Relaxed structures from a DFT study of a free-standing 1.21 nm thick (110) film of Rh (Fm-3m); 9 atomic layers

They can include metastable forms, forms that only their symmetry keeps from distorting, and reference structures, such as a clean host or a free molecule. Many lattices were held, and may come from another functional.

A film (9 Rh atoms), relaxed in PBEsol:
9
Lattice="2.6902 0 0 0 3.8045 0 0 0 25.8" pbc="T T F"
Rh 0 0 7.695
Rh 1.345 1.902 8.891
Rh 0 0 10.243
Rh 1.345 1.902 11.59
Rh 0 0 12.9
Rh 1.345 1.902 14.21
Rh 0 0 15.557
Rh 1.345 1.902 16.909
Rh 0 0 18.105

A film (9 Rh atoms), relaxed in r2SCAN:
9
Lattice="2.6902 0 0 0 3.8045 0 0 0 25.8" pbc="T T F"
Rh 0 0 7.637
Rh 1.345 1.902 8.85
Rh 0 0 10.205
Rh 1.345 1.902 11.581
Rh 0 0 12.9
Rh 1.345 1.902 14.219
Rh 0 0 15.595
Rh 1.345 1.902 16.95
Rh 0 0 18.163

A film (9 Rh atoms, net moment 2.1 μB), relaxed in r2SCAN:
9
Lattice="2.6902 0 0 0 3.8045 0 0 0 25.8" pbc="T T F"
Rh 0 0 7.629
Rh 1.345 1.902 8.841
Rh 0 0 10.213
Rh 1.345 1.902 11.58
Rh 0 0 12.9
Rh 1.345 1.902 14.22
Rh 0 0 15.587
Rh 1.345 1.902 16.959
Rh 0 0 18.171
